Relaxed surfaces of Ni4N (Pm-3m)

Miller indices refer to the conventional cell with roughly a = 3.7 Å. A slab's termination, or an adsorbate's site, needn't be the most stable one. Unless it was free, the lattice is the bulk crystal's, which may come from another functional.

A (100) slab with CH3 added as an adsorbate (1 C, 3 H, 16 N and 64 Ni atoms, net moment 22.4 μB), relaxed in r2SCAN with the first 40 atoms held:
84
Lattice="7.3881 0 0 0 7.3881 0 0 0 26.9676" pbc="T T F"
N 1.847 1.847 5.666
N 5.541 1.847 5.666
N 1.847 5.541 5.666
N 5.541 5.541 5.666
Ni 1.847 0 5.884
Ni 5.541 0 5.884
Ni 0 1.847 5.884
Ni 3.694 1.847 5.884
Ni 1.847 3.694 5.884
Ni 5.541 3.694 5.884
Ni 0 5.541 5.884
Ni 3.694 5.541 5.884
Ni 0 0 7.635
Ni 3.694 0 7.635
Ni 1.847 1.847 7.591
Ni 5.541 1.847 7.591
Ni 0 3.694 7.635
Ni 3.694 3.694 7.635
Ni 1.847 5.541 7.591
Ni 5.541 5.541 7.591
Ni 1.847 0 9.439
Ni 5.541 0 9.439
Ni 0 1.847 9.439
Ni 3.694 1.847 9.439
Ni 1.847 3.694 9.439
Ni 5.541 3.694 9.439
Ni 0 5.541 9.439
Ni 3.694 5.541 9.439
N 1.847 1.847 9.46
N 5.541 1.847 9.46
N 1.847 5.541 9.46
N 5.541 5.541 9.46
Ni 0 0 11.309
Ni 3.694 0 11.309
Ni 1.847 1.847 11.309
Ni 5.541 1.847 11.309
Ni 0 3.694 11.309
Ni 3.694 3.694 11.309
Ni 1.847 5.541 11.309
Ni 5.541 5.541 11.309
N 5.542 1.849 13.15
Ni 1.849 3.694 13.135
Ni 5.549 3.694 13.148
N 5.542 5.539 13.15
Ni 1.844 0 13.217
Ni 5.538 0 13.16
Ni 0.004 1.82 13.156
N 1.848 1.849 13.186
Ni 3.691 1.82 13.152
N 1.848 5.539 13.186
Ni 0.004 5.568 13.156
Ni 3.691 5.568 13.152
Ni 3.723 0 14.967
Ni 7.357 0 14.951
Ni 5.53 1.888 14.997
Ni 1.86 1.983 15.046
Ni 0.013 3.694 15
Ni 3.684 3.694 15.003
Ni 1.86 5.405 15.046
Ni 5.53 5.5 14.997
Ni 1.83 0 16.498
Ni 5.613 0 16.811
Ni 0.013 1.863 16.841
Ni 5.526 3.694 16.751
Ni 0.013 5.525 16.841
Ni 3.694 1.84 16.876
N 5.549 1.845 16.86
Ni 3.694 5.548 16.876
N 5.549 5.543 16.86
N 1.857 1.837 16.952
N 1.857 5.551 16.952
Ni 1.816 3.694 17.214
Ni 3.799 3.694 18.631
Ni 7.245 3.694 18.625
Ni 4.047 0 18.673
Ni 1.865 1.26 18.685
Ni 5.545 1.962 18.679
Ni 5.545 5.426 18.679
Ni 1.865 6.128 18.685
Ni 7.118 0 18.751
C 1.256 0 20.231
H 0.239 0 20.676
H 1.774 0.88 20.665
H 1.774 6.508 20.665

A (100) slab with CH3 added as an adsorbate (1 C, 3 H, 16 N and 64 Ni atoms, net moment 22.6 μB), relaxed in r2SCAN with the first 40 atoms held:
84
Lattice="7.3881 0 0 0 7.3881 0 0 0 26.9676" pbc="T T F"
N 1.847 1.847 5.666
N 5.541 1.847 5.666
N 1.847 5.541 5.666
N 5.541 5.541 5.666
Ni 1.847 0 5.884
Ni 5.541 0 5.884
Ni 0 1.847 5.884
Ni 3.694 1.847 5.884
Ni 1.847 3.694 5.884
Ni 5.541 3.694 5.884
Ni 0 5.541 5.884
Ni 3.694 5.541 5.884
Ni 0 0 7.635
Ni 3.694 0 7.635
Ni 1.847 1.847 7.591
Ni 5.541 1.847 7.591
Ni 0 3.694 7.635
Ni 3.694 3.694 7.635
Ni 1.847 5.541 7.591
Ni 5.541 5.541 7.591
Ni 1.847 0 9.439
Ni 5.541 0 9.439
Ni 0 1.847 9.439
Ni 3.694 1.847 9.439
Ni 1.847 3.694 9.439
Ni 5.541 3.694 9.439
Ni 0 5.541 9.439
Ni 3.694 5.541 9.439
N 1.847 1.847 9.46
N 5.541 1.847 9.46
N 1.847 5.541 9.46
N 5.541 5.541 9.46
Ni 0 0 11.309
Ni 3.694 0 11.309
Ni 1.847 1.847 11.309
Ni 5.541 1.847 11.309
Ni 0 3.694 11.309
Ni 3.694 3.694 11.309
Ni 1.847 5.541 11.309
Ni 5.541 5.541 11.309
N 1.846 1.849 13.149
Ni 1.84 3.694 13.145
Ni 5.537 3.694 13.136
N 1.846 5.539 13.149
Ni 1.849 0 13.161
Ni 5.548 0 13.217
Ni 3.697 1.819 13.156
N 5.54 1.849 13.185
Ni 7.384 1.822 13.153
N 5.54 5.539 13.185
Ni 3.697 5.569 13.156
Ni 7.384 5.566 13.153
Ni 0.031 0 14.95
Ni 3.664 0 14.968
Ni 1.854 1.89 14.997
Ni 5.53 1.984 15.046
Ni 3.703 3.694 15.005
Ni 7.374 3.694 14.999
Ni 5.53 5.404 15.046
Ni 1.854 5.498 14.997
Ni 5.558 0 16.496
Ni 1.779 0 16.808
Ni 7.374 1.858 16.849
Ni 1.856 3.694 16.751
Ni 7.374 5.531 16.849
N 1.838 1.846 16.86
Ni 3.693 1.842 16.871
N 1.838 5.542 16.86
Ni 3.693 5.546 16.871
N 5.531 1.839 16.95
N 5.531 5.549 16.95
Ni 5.566 3.694 17.217
Ni 0.135 3.694 18.629
Ni 3.586 3.694 18.631
Ni 0.273 0 18.749
Ni 3.349 0 18.66
Ni 5.526 1.261 18.686
Ni 1.837 1.965 18.681
Ni 1.837 5.423 18.681
Ni 5.526 6.127 18.686
C 6.138 0 20.231
H 7.168 0 20.651
H 5.64 0.88 20.685
H 5.64 6.508 20.685

A (100) slab with CH3 added as an adsorbate (1 C, 3 H, 16 N and 64 Ni atoms, net moment 23.8 μB), relaxed in r2SCAN with the first 40 atoms held:
84
Lattice="7.3881 0 0 0 7.3881 0 0 0 26.9676" pbc="T T F"
N 1.847 1.847 5.666
N 5.541 1.847 5.666
N 1.847 5.541 5.666
N 5.541 5.541 5.666
Ni 1.847 0 5.884
Ni 5.541 0 5.884
Ni 0 1.847 5.884
Ni 3.694 1.847 5.884
Ni 1.847 3.694 5.884
Ni 5.541 3.694 5.884
Ni 0 5.541 5.884
Ni 3.694 5.541 5.884
Ni 0 0 7.635
Ni 3.694 0 7.635
Ni 1.847 1.847 7.591
Ni 5.541 1.847 7.591
Ni 0 3.694 7.635
Ni 3.694 3.694 7.635
Ni 1.847 5.541 7.591
Ni 5.541 5.541 7.591
Ni 1.847 0 9.439
Ni 5.541 0 9.439
Ni 0 1.847 9.439
Ni 3.694 1.847 9.439
Ni 1.847 3.694 9.439
Ni 5.541 3.694 9.439
Ni 0 5.541 9.439
Ni 3.694 5.541 9.439
N 1.847 1.847 9.46
N 5.541 1.847 9.46
N 1.847 5.541 9.46
N 5.541 5.541 9.46
Ni 0 0 11.309
Ni 3.694 0 11.309
Ni 1.847 1.847 11.309
Ni 5.541 1.847 11.309
Ni 0 3.694 11.309
Ni 3.694 3.694 11.309
Ni 1.847 5.541 11.309
Ni 5.541 5.541 11.309
Ni 3.692 1.835 13.147
Ni 1.847 3.691 13.145
N 1.846 1.845 13.178
N 5.54 1.845 13.167
Ni 7.387 1.846 13.164
Ni 5.545 3.692 13.151
N 1.845 5.539 13.166
N 5.54 5.54 13.163
Ni 7.387 5.53 13.168
Ni 3.692 5.556 13.151
Ni 1.836 7.387 13.165
Ni 5.54 7.387 13.167
Ni 3.693 0.003 15.003
Ni 1.863 1.869 15.024
Ni 5.508 1.862 15.013
Ni 0.005 3.69 15.004
Ni 3.686 3.686 14.993
Ni 1.863 5.503 15.013
Ni 5.521 5.522 15.009
Ni 7.386 7.384 14.971
Ni 1.835 0.001 16.791
Ni 5.611 0.002 16.847
Ni 0.003 1.84 16.798
Ni 5.529 3.697 16.818
Ni 3.699 5.535 16.821
Ni 0.004 5.596 16.841
Ni 3.696 1.834 16.873
N 5.549 1.85 16.889
N 1.853 1.85 16.924
Ni 1.846 3.693 16.88
N 1.852 5.547 16.888
N 5.549 5.548 16.881
Ni 3.713 3.711 18.616
Ni 7.371 3.742 18.576
Ni 3.749 7.366 18.575
Ni 0.026 0.021 18.739
Ni 1.763 1.75 18.731
Ni 5.561 1.874 18.679
Ni 5.548 5.538 18.681
Ni 1.867 5.568 18.678
C 0.845 0.832 20.337
H 1.663 1.643 20.438
H 1.272 0.004 20.911
H 0.019 1.266 20.91

A (100) slab with CH3 added as an adsorbate (1 C, 3 H, 16 N and 64 Ni atoms, net moment 22.3 μB), relaxed in r2SCAN with the first 40 atoms held:
84
Lattice="7.3881 0 0 0 7.3881 0 0 0 26.9676" pbc="T T F"
N 1.847 1.847 5.666
N 5.541 1.847 5.666
N 1.847 5.541 5.666
N 5.541 5.541 5.666
Ni 1.847 0 5.884
Ni 5.541 0 5.884
Ni 0 1.847 5.884
Ni 3.694 1.847 5.884
Ni 1.847 3.694 5.884
Ni 5.541 3.694 5.884
Ni 0 5.541 5.884
Ni 3.694 5.541 5.884
Ni 0 0 7.635
Ni 3.694 0 7.635
Ni 1.847 1.847 7.591
Ni 5.541 1.847 7.591
Ni 0 3.694 7.635
Ni 3.694 3.694 7.635
Ni 1.847 5.541 7.591
Ni 5.541 5.541 7.591
Ni 1.847 0 9.439
Ni 5.541 0 9.439
Ni 0 1.847 9.439
Ni 3.694 1.847 9.439
Ni 1.847 3.694 9.439
Ni 5.541 3.694 9.439
Ni 0 5.541 9.439
Ni 3.694 5.541 9.439
N 1.847 1.847 9.46
N 5.541 1.847 9.46
N 1.847 5.541 9.46
N 5.541 5.541 9.46
Ni 0 0 11.309
Ni 3.694 0 11.309
Ni 1.847 1.847 11.309
Ni 5.541 1.847 11.309
Ni 0 3.694 11.309
Ni 3.694 3.694 11.309
Ni 1.847 5.541 11.309
Ni 5.541 5.541 11.309
N 1.844 1.847 13.144
N 5.54 1.847 13.146
Ni 5.525 3.699 13.145
Ni 5.525 7.383 13.145
Ni 3.692 1.847 13.16
Ni 7.385 1.847 13.178
Ni 1.859 3.698 13.152
N 1.845 5.541 13.193
Ni 3.694 5.541 13.158
N 5.541 5.541 13.2
Ni 7.387 5.541 13.152
Ni 1.859 7.384 13.152
Ni 1.878 1.847 14.982
Ni 5.486 1.847 14.988
Ni 3.699 3.713 14.99
Ni 7.383 3.715 14.956
Ni 3.699 7.37 14.99
Ni 7.383 7.367 14.956
Ni 1.8 5.541 15.055
Ni 5.601 5.541 15.067
Ni 0.019 1.847 16.656
Ni 3.695 1.847 16.73
Ni 3.709 5.541 16.67
N 5.56 1.847 16.834
Ni 1.757 3.707 16.835
Ni 1.757 7.375 16.835
N 1.859 1.847 16.852
Ni 5.694 3.703 16.904
Ni 5.694 7.379 16.904
N 1.797 5.541 16.95
N 5.601 5.541 16.959
Ni 0.013 5.541 17.464
Ni 3.721 0.038 18.524
Ni 3.721 3.656 18.524
Ni 2.057 1.847 18.675
Ni 5.241 1.847 18.665
Ni 2.27 5.541 18.696
Ni 5.143 5.541 18.723
Ni 7.355 0.546 18.766
Ni 7.355 3.148 18.766
C 0.75 1.847 20.242
H 0.235 0.967 20.691
H 1.774 1.847 20.681
H 0.235 2.727 20.691

A (100) slab with CH3 added as an adsorbate (1 C, 3 H, 16 N and 64 Ni atoms, net moment 22.5 μB), relaxed in r2SCAN with the first 40 atoms held:
84
Lattice="7.3881 0 0 0 7.3881 0 0 0 26.9676" pbc="T T F"
Ni 0 0 5.848
Ni 3.694 0 5.848
Ni 1.847 1.847 5.772
Ni 5.541 1.847 5.772
Ni 0 3.694 5.848
Ni 3.694 3.694 5.848
Ni 1.847 5.541 5.772
Ni 5.541 5.541 5.772
Ni 1.847 0 7.627
Ni 5.541 0 7.627
Ni 0 1.847 7.627
N 1.847 1.847 7.569
Ni 3.694 1.847 7.627
N 5.541 1.847 7.569
Ni 1.847 3.694 7.627
Ni 5.541 3.694 7.627
Ni 0 5.541 7.627
N 1.847 5.541 7.569
Ni 3.694 5.541 7.627
N 5.541 5.541 7.569
Ni 0 0 9.449
Ni 3.694 0 9.449
Ni 1.847 1.847 9.449
Ni 5.541 1.847 9.449
Ni 0 3.694 9.449
Ni 3.694 3.694 9.449
Ni 1.847 5.541 9.449
Ni 5.541 5.541 9.449
Ni 1.847 0 11.288
Ni 5.541 0 11.288
Ni 0 1.847 11.288
N 1.847 1.847 11.309
Ni 3.694 1.847 11.288
N 5.541 1.847 11.309
Ni 1.847 3.694 11.288
Ni 5.541 3.694 11.288
Ni 0 5.541 11.288
N 1.847 5.541 11.309
Ni 3.694 5.541 11.288
N 5.541 5.541 11.309
Ni 1.847 1.848 13.153
Ni 5.541 1.848 13.155
Ni 3.699 3.699 13.153
Ni 7.383 3.699 13.153
Ni 1.847 5.541 13.155
Ni 5.541 5.541 13.159
Ni 3.699 7.384 13.152
Ni 7.384 7.384 13.152
Ni 1.847 0.002 15
Ni 5.541 0 15.03
Ni 0.001 1.846 14.999
N 1.847 1.847 15.009
Ni 3.693 1.846 14.999
N 5.541 1.848 15.006
Ni 1.847 3.693 14.999
Ni 5.541 3.695 15.033
Ni 0 5.542 15.031
N 1.847 5.541 15.006
Ni 3.694 5.542 15.031
N 5.541 5.542 15.008
Ni 0.021 0.022 16.827
Ni 3.673 0.022 16.827
Ni 1.847 1.846 16.841
Ni 0.022 3.674 16.825
Ni 3.672 3.674 16.825
Ni 5.541 1.847 16.869
Ni 1.847 5.54 16.869
Ni 5.541 5.543 16.877
Ni 1.847 0.043 18.589
Ni 5.541 0.008 18.565
Ni 0.042 1.846 18.591
Ni 3.652 1.846 18.591
Ni 1.847 3.652 18.592
Ni 5.541 3.689 18.556
Ni 0.007 5.543 18.562
Ni 3.687 5.543 18.562
N 5.541 1.849 18.761
N 1.847 5.541 18.761
N 5.541 5.542 18.799
N 1.847 1.851 19.331
C 1.847 1.839 20.825
H 1.847 0.812 21.197
H 0.961 2.347 21.209
H 2.733 2.347 21.209

A (100) slab (16 N and 64 Ni atoms, net moment 23.4 μB), relaxed in r2SCAN with the first 40 atoms held:
80
Lattice="7.3881 0 0 0 7.3881 0 0 0 26.9676" pbc="T T F"
Ni 0 0 5.848
Ni 3.694 0 5.848
Ni 1.847 1.847 5.772
Ni 5.541 1.847 5.772
Ni 0 3.694 5.848
Ni 3.694 3.694 5.848
Ni 1.847 5.541 5.772
Ni 5.541 5.541 5.772
Ni 1.847 0 7.627
Ni 5.541 0 7.627
Ni 0 1.847 7.627
N 1.847 1.847 7.569
Ni 3.694 1.847 7.627
N 5.541 1.847 7.569
Ni 1.847 3.694 7.627
Ni 5.541 3.694 7.627
Ni 0 5.541 7.627
N 1.847 5.541 7.569
Ni 3.694 5.541 7.627
N 5.541 5.541 7.569
Ni 0 0 9.449
Ni 3.694 0 9.449
Ni 1.847 1.847 9.449
Ni 5.541 1.847 9.449
Ni 0 3.694 9.449
Ni 3.694 3.694 9.449
Ni 1.847 5.541 9.449
Ni 5.541 5.541 9.449
Ni 1.847 0 11.288
Ni 5.541 0 11.288
Ni 0 1.847 11.288
N 1.847 1.847 11.309
Ni 3.694 1.847 11.288
N 5.541 1.847 11.309
Ni 1.847 3.694 11.288
Ni 5.541 3.694 11.288
Ni 0 5.541 11.288
N 1.847 5.541 11.309
Ni 3.694 5.541 11.288
N 5.541 5.541 11.309
Ni 0.001 0 13.15
Ni 3.693 0 13.15
Ni 1.847 1.846 13.156
Ni 5.541 1.845 13.156
Ni 3.695 3.694 13.156
Ni 7.387 3.694 13.156
Ni 1.847 5.543 13.156
Ni 5.541 5.544 13.156
Ni 1.847 0.001 15.021
Ni 5.541 0.001 15.017
Ni 0 1.83 15.014
N 1.847 1.849 15.01
Ni 3.694 1.83 15.014
N 5.541 1.848 15.011
Ni 1.847 3.695 14.996
Ni 5.541 3.695 15.005
N 1.847 5.542 15.011
N 5.541 5.541 15.01
Ni 0 5.56 15.013
Ni 3.694 5.56 15.013
Ni -0.001 0.001 16.821
Ni 3.695 0.001 16.821
Ni 0.002 3.696 16.824
Ni 3.692 3.696 16.824
Ni 1.847 1.876 16.877
Ni 5.541 1.876 16.877
Ni 1.847 5.516 16.877
Ni 5.541 5.516 16.877
Ni 1.847 0.002 18.577
Ni 5.541 0.002 18.576
Ni 0 1.835 18.585
Ni 3.694 1.835 18.585
Ni 1.847 3.696 18.597
Ni 5.541 3.696 18.596
Ni 0 5.557 18.586
Ni 3.694 5.557 18.586
N 1.847 1.849 18.808
N 5.541 1.85 18.808
N 1.847 5.542 18.808
N 5.541 5.542 18.807

A (100) slab with F added as an adsorbate (1 F, 16 N and 64 Ni atoms, net moment 23.3 μB), relaxed in r2SCAN with the first 40 atoms held:
81
Lattice="7.3881 0 0 0 7.3881 0 0 0 26.9676" pbc="T T F"
N 1.847 1.847 5.666
N 5.541 1.847 5.666
N 1.847 5.541 5.666
N 5.541 5.541 5.666
Ni 1.847 0 5.884
Ni 5.541 0 5.884
Ni 0 1.847 5.884
Ni 3.694 1.847 5.884
Ni 1.847 3.694 5.884
Ni 5.541 3.694 5.884
Ni 0 5.541 5.884
Ni 3.694 5.541 5.884
Ni 0 0 7.635
Ni 3.694 0 7.635
Ni 1.847 1.847 7.591
Ni 5.541 1.847 7.591
Ni 0 3.694 7.635
Ni 3.694 3.694 7.635
Ni 1.847 5.541 7.591
Ni 5.541 5.541 7.591
Ni 1.847 0 9.439
Ni 5.541 0 9.439
Ni 0 1.847 9.439
Ni 3.694 1.847 9.439
Ni 1.847 3.694 9.439
Ni 5.541 3.694 9.439
Ni 0 5.541 9.439
Ni 3.694 5.541 9.439
N 1.847 1.847 9.46
N 5.541 1.847 9.46
N 1.847 5.541 9.46
N 5.541 5.541 9.46
Ni 0 0 11.309
Ni 3.694 0 11.309
Ni 1.847 1.847 11.309
Ni 5.541 1.847 11.309
Ni 0 3.694 11.309
Ni 3.694 3.694 11.309
Ni 1.847 5.541 11.309
Ni 5.541 5.541 11.309
Ni 5.533 3.693 13.147
Ni 3.693 5.533 13.147
Ni 1.856 0 13.163
Ni 5.536 0 13.165
N 1.846 1.846 13.168
N 5.541 1.846 13.167
Ni 0 1.856 13.163
Ni 3.693 1.851 13.151
Ni 1.851 3.693 13.151
Ni 0 5.536 13.165
N 1.846 5.541 13.167
N 5.54 5.54 13.17
Ni 0.001 0.001 14.993
Ni 1.839 1.839 15.021
Ni 5.542 1.847 15.015
Ni 3.698 3.698 14.988
Ni 7.386 3.686 14.991
Ni 1.847 5.542 15.015
Ni 5.538 5.538 15.013
Ni 3.686 7.386 14.991
Ni 3.688 1.826 16.77
Ni 1.826 3.688 16.77
Ni 5.595 3.68 16.806
Ni 3.68 5.595 16.806
Ni 7.375 5.567 16.846
Ni 5.567 7.375 16.846
N 1.84 1.84 16.89
N 5.538 1.831 16.89
Ni 7.385 1.758 16.945
N 1.831 5.538 16.89
N 5.516 5.516 16.902
Ni 1.758 7.385 16.945
Ni 3.643 0.008 18.589
Ni 0.008 3.643 18.589
Ni 3.743 3.743 18.571
Ni 5.404 1.895 18.676
Ni 1.995 1.995 18.686
Ni 1.895 5.404 18.676
Ni 5.551 5.551 18.698
Ni 7.384 7.384 18.783
F 6.422 6.422 20.16

A (100) slab with F added as an adsorbate (1 F, 16 N and 64 Ni atoms, net moment 21.7 μB), relaxed in r2SCAN with the first 40 atoms held:
81
Lattice="7.3881 0 0 0 7.3881 0 0 0 26.9676" pbc="T T F"
N 1.847 1.847 5.666
N 5.541 1.847 5.666
N 1.847 5.541 5.666
N 5.541 5.541 5.666
Ni 1.847 0 5.884
Ni 5.541 0 5.884
Ni 0 1.847 5.884
Ni 3.694 1.847 5.884
Ni 1.847 3.694 5.884
Ni 5.541 3.694 5.884
Ni 0 5.541 5.884
Ni 3.694 5.541 5.884
Ni 0 0 7.635
Ni 3.694 0 7.635
Ni 1.847 1.847 7.591
Ni 5.541 1.847 7.591
Ni 0 3.694 7.635
Ni 3.694 3.694 7.635
Ni 1.847 5.541 7.591
Ni 5.541 5.541 7.591
Ni 1.847 0 9.439
Ni 5.541 0 9.439
Ni 0 1.847 9.439
Ni 3.694 1.847 9.439
Ni 1.847 3.694 9.439
Ni 5.541 3.694 9.439
Ni 0 5.541 9.439
Ni 3.694 5.541 9.439
N 1.847 1.847 9.46
N 5.541 1.847 9.46
N 1.847 5.541 9.46
N 5.541 5.541 9.46
Ni 0 0 11.309
Ni 3.694 0 11.309
Ni 1.847 1.847 11.309
Ni 5.541 1.847 11.309
Ni 0 3.694 11.309
Ni 3.694 3.694 11.309
Ni 1.847 5.541 11.309
Ni 5.541 5.541 11.309
Ni 1.853 0 13.141
Ni 5.535 0 13.141
Ni 1.853 3.694 13.141
Ni 5.535 3.694 13.141
Ni 3.694 5.541 13.147
Ni 0 1.847 13.187
N 1.846 1.847 13.167
Ni 3.694 1.847 13.212
N 5.543 1.847 13.167
Ni 0 5.541 13.177
N 1.845 5.541 13.164
N 5.543 5.541 13.164
Ni 1.792 1.847 15.017
Ni 5.596 1.847 15.017
Ni 0 3.711 15.002
Ni 3.694 3.719 14.958
Ni 1.834 5.541 15.014
Ni 5.554 5.541 15.014
Ni 0 7.371 15.002
Ni 3.694 7.364 14.958
Ni 3.694 1.847 16.541
Ni 0 1.847 16.783
Ni 3.694 5.541 16.77
Ni 1.834 0.007 16.883
Ni 5.554 0.007 16.883
N 1.854 1.847 16.93
N 5.534 1.847 16.93
Ni 1.834 3.687 16.883
Ni 5.554 3.687 16.883
Ni 0 5.541 16.887
N 1.849 5.541 16.884
N 5.539 5.541 16.884
Ni 0 0.023 18.67
Ni 2.482 1.847 18.714
Ni 4.907 1.847 18.714
Ni 0 3.671 18.67
Ni 3.694 3.988 18.7
Ni 1.752 5.541 18.692
Ni 5.636 5.541 18.692
Ni 3.694 7.094 18.7
F 0 1.847 19.524

A (100) slab with F added as an adsorbate (1 F, 16 N and 64 Ni atoms, net moment 23.6 μB), relaxed in r2SCAN with the first 40 atoms held:
81
Lattice="7.3881 0 0 0 7.3881 0 0 0 26.9676" pbc="T T F"
N 1.847 1.847 5.666
N 5.541 1.847 5.666
N 1.847 5.541 5.666
N 5.541 5.541 5.666
Ni 1.847 0 5.884
Ni 5.541 0 5.884
Ni 0 1.847 5.884
Ni 3.694 1.847 5.884
Ni 1.847 3.694 5.884
Ni 5.541 3.694 5.884
Ni 0 5.541 5.884
Ni 3.694 5.541 5.884
Ni 0 0 7.635
Ni 3.694 0 7.635
Ni 1.847 1.847 7.591
Ni 5.541 1.847 7.591
Ni 0 3.694 7.635
Ni 3.694 3.694 7.635
Ni 1.847 5.541 7.591
Ni 5.541 5.541 7.591
Ni 1.847 0 9.439
Ni 5.541 0 9.439
Ni 0 1.847 9.439
Ni 3.694 1.847 9.439
Ni 1.847 3.694 9.439
Ni 5.541 3.694 9.439
Ni 0 5.541 9.439
Ni 3.694 5.541 9.439
N 1.847 1.847 9.46
N 5.541 1.847 9.46
N 1.847 5.541 9.46
N 5.541 5.541 9.46
Ni 0 0 11.309
Ni 3.694 0 11.309
Ni 1.847 1.847 11.309
Ni 5.541 1.847 11.309
Ni 0 3.694 11.309
Ni 3.694 3.694 11.309
Ni 1.847 5.541 11.309
Ni 5.541 5.541 11.309
Ni 0.002 1.846 13.156
N 1.849 1.846 13.18
Ni 3.696 1.845 13.153
N 5.543 1.846 13.164
Ni 1.85 3.693 13.155
Ni 5.542 3.693 13.155
Ni 0.002 5.541 13.156
N 1.849 5.54 13.164
Ni 3.696 5.541 13.155
N 5.543 5.54 13.163
Ni 1.849 7.387 13.154
Ni 5.542 7.387 13.155
Ni 1.853 1.846 15.017
Ni 5.542 1.846 15.01
Ni 0.003 3.696 14.987
Ni 3.7 3.693 14.989
Ni 1.852 5.539 15.01
Ni 5.546 5.539 15.013
Ni 0.003 7.383 14.988
Ni 3.699 7.387 14.989
Ni 0.004 1.846 16.798
Ni 3.701 1.847 16.815
Ni 1.851 3.693 16.808
Ni 5.553 3.693 16.844
Ni 3.701 5.538 16.831
Ni 1.849 7.384 16.806
Ni 5.551 7.385 16.839
N 1.855 1.844 16.923
N 5.547 1.845 16.888
Ni 0.005 5.537 16.853
N 1.853 5.539 16.889
N 5.547 5.539 16.883
Ni 0 3.699 18.602
Ni 3.705 3.696 18.59
Ni 0 7.38 18.599
Ni 3.704 7.384 18.587
Ni 1.818 1.846 18.727
Ni 5.552 1.842 18.673
Ni 1.867 5.54 18.673
Ni 5.534 5.542 18.684
F 1.657 1.856 20.492

A (100) slab with O2H added as an adsorbate (1 H, 16 N, 64 Ni and 2 O atoms, net moment 22.1 μB), relaxed in r2SCAN with the first 40 atoms held:
83
Lattice="7.3881 0 0 0 7.3881 0 0 0 26.9676" pbc="T T F"
N 1.847 1.847 5.666
N 5.541 1.847 5.666
N 1.847 5.541 5.666
N 5.541 5.541 5.666
Ni 1.847 0 5.884
Ni 5.541 0 5.884
Ni 0 1.847 5.884
Ni 3.694 1.847 5.884
Ni 1.847 3.694 5.884
Ni 5.541 3.694 5.884
Ni 0 5.541 5.884
Ni 3.694 5.541 5.884
Ni 0 0 7.635
Ni 3.694 0 7.635
Ni 1.847 1.847 7.591
Ni 5.541 1.847 7.591
Ni 0 3.694 7.635
Ni 3.694 3.694 7.635
Ni 1.847 5.541 7.591
Ni 5.541 5.541 7.591
Ni 1.847 0 9.439
Ni 5.541 0 9.439
Ni 0 1.847 9.439
Ni 3.694 1.847 9.439
Ni 1.847 3.694 9.439
Ni 5.541 3.694 9.439
Ni 0 5.541 9.439
Ni 3.694 5.541 9.439
N 1.847 1.847 9.46
N 5.541 1.847 9.46
N 1.847 5.541 9.46
N 5.541 5.541 9.46
Ni 0 0 11.309
Ni 3.694 0 11.309
Ni 1.847 1.847 11.309
Ni 5.541 1.847 11.309
Ni 0 3.694 11.309
Ni 3.694 3.694 11.309
Ni 1.847 5.541 11.309
Ni 5.541 5.541 11.309
Ni 3.691 1.862 13.133
Ni 3.69 5.528 13.142
Ni 5.569 0.002 13.17
N 1.845 1.845 13.176
N 5.538 1.847 13.165
Ni 0 1.857 13.168
Ni 1.816 3.691 13.194
Ni 5.549 3.695 13.165
Ni 0 5.526 13.162
N 1.844 5.539 13.167
N 5.54 5.545 13.151
Ni 1.848 7.387 13.163
Ni 3.682 0.012 15.014
Ni 1.874 1.74 15.043
Ni 5.504 1.823 15.014
Ni 3.714 3.678 14.957
Ni 7.353 3.706 14.971
Ni 1.864 5.632 15.026
Ni 5.494 5.576 14.996
Ni 0.016 7.381 15.018
Ni 1.848 3.696 16.537
Ni 5.543 0.004 16.751
Ni 7.378 1.873 16.812
Ni 5.596 3.699 16.797
Ni 3.679 5.523 16.822
N 1.829 1.844 16.922
N 5.517 1.855 16.892
N 1.834 5.532 16.909
N 5.534 5.547 16.86
Ni 7.382 5.553 16.91
Ni 3.674 1.815 17.027
Ni 1.765 7.382 17.137
Ni 3.674 7.338 18.627
Ni 5.571 1.642 18.711
Ni 1.865 2.394 18.671
Ni 4.004 3.68 18.671
Ni 1.867 5.155 18.707
Ni 5.43 5.683 18.666
Ni 7.313 7.31 18.768
Ni 6.904 3.766 18.859
O 1.155 3.741 19.676
O 6.412 0.84 20.205
H 6.973 1.434 20.717
